Relaxed structures: Li5InO4

In Li5InO4, every Li atom was replaced by Na, K or Ag. Each began in the structure of Li5InO4, and the atoms and the lattice relaxed within its symmetry.

Li5InO4 (P2/m), relaxed in r2SCAN:
{"group": "P2/m", "cell": {"a": 5.212, "b": 3.23, "c": 5.413, "beta": 92.03}, "sites": [["In", "1f", 0, 0.5, 0.5], ["Li", "1a", 0, 0, 0], ["Li", "2m", 0.3834, 0, 0.6804], ["Li", "2n", 0.3507, 0.5, 0.1493], ["O", "2m", 0.2362, 0, 0.3316], ["O", "2n", 0.26, 0.5, 0.8165]]}

Li5InO4 (P2/m), relaxed in r2SCAN+rVV10:
{"group": "P2/m", "cell": {"a": 5.196, "b": 3.22, "c": 5.402, "beta": 91.92}, "sites": [["In", "1f", 0, 0.5, 0.5], ["Li", "1a", 0, 0, 0], ["Li", "2m", 0.3834, 0, 0.6806], ["Li", "2n", 0.351, 0.5, 0.1495], ["O", "2m", 0.237, 0, 0.3317], ["O", "2n", 0.2592, 0.5, 0.8173]]}

Na5InO4 (P2/m), unstable to distortion according to a learned potential, relaxed in PBEsol:
{"group": "P2/m", "cell": {"a": 5.926, "b": 3.597, "c": 6.132, "beta": 92.0}, "sites": [["In", "1f", 0, 0.5, 0.5], ["Na", "1a", 0, 0, 0], ["Na", "2m", 0.3736, 0, 0.6743], ["Na", "2n", 0.3159, 0.5, 0.1503], ["O", "2m", 0.2074, 0, 0.3476], ["O", "2n", 0.213, 0.5, 0.7994]]}

Na5InO4 (P2/m), unstable to distortion according to a learned potential, relaxed in r2SCAN+rVV10:
{"group": "P2/m", "cell": {"a": 5.827, "b": 3.574, "c": 6.113, "beta": 92.0}, "sites": [["In", "1f", 0, 0.5, 0.5], ["Na", "1a", 0, 0, 0], ["Na", "2m", 0.378, 0, 0.6745], ["Na", "2n", 0.3205, 0.5, 0.1506], ["O", "2m", 0.2079, 0, 0.3484], ["O", "2n", 0.2168, 0.5, 0.8006]]}

K5InO4 (P2/m), unstable to distortion according to a learned potential, relaxed in PBEsol:
{"group": "P2/m", "cell": {"a": 6.538, "b": 3.729, "c": 9.409, "beta": 90.55}, "sites": [["In", "1e", 0.5, 0.5, 0], ["K", "1a", 0, 0, 0], ["K", "2m", 0.342, 0, 0.7152], ["K", "2n", 0.1454, 0.5, 0.2377], ["O", "2m", 0.3572, 0, 0.1356], ["O", "2n", 0.2286, 0.5, 0.8673]]}

Ag5InO4 (P2/m), unstable to distortion according to a learned potential, relaxed in PBEsol:
{"group": "P2/m", "cell": {"a": 5.383, "b": 3.168, "c": 7.952, "beta": 91.07}, "sites": [["Ag", "1a", 0, 0, 0], ["Ag", "2m", 0.3322, 0, 0.6332], ["Ag", "2n", 0.1688, 0.5, 0.3664], ["In", "1e", 0.5, 0.5, 0], ["O", "2m", 0.3278, 0, 0.148], ["O", "2n", 0.1879, 0.5, 0.8248]]}

Ag5InO4 (P2/m), unstable to distortion according to a learned potential, relaxed in r2SCAN+rVV10:
{"group": "P2/m", "cell": {"a": 5.427, "b": 3.181, "c": 7.908, "beta": 91.81}, "sites": [["Ag", "1a", 0, 0, 0], ["Ag", "2m", 0.3359, 0, 0.6325], ["Ag", "2n", 0.165, 0.5, 0.3632], ["In", "1e", 0.5, 0.5, 0], ["O", "2m", 0.3321, 0, 0.1474], ["O", "2n", 0.1906, 0.5, 0.8228]]}
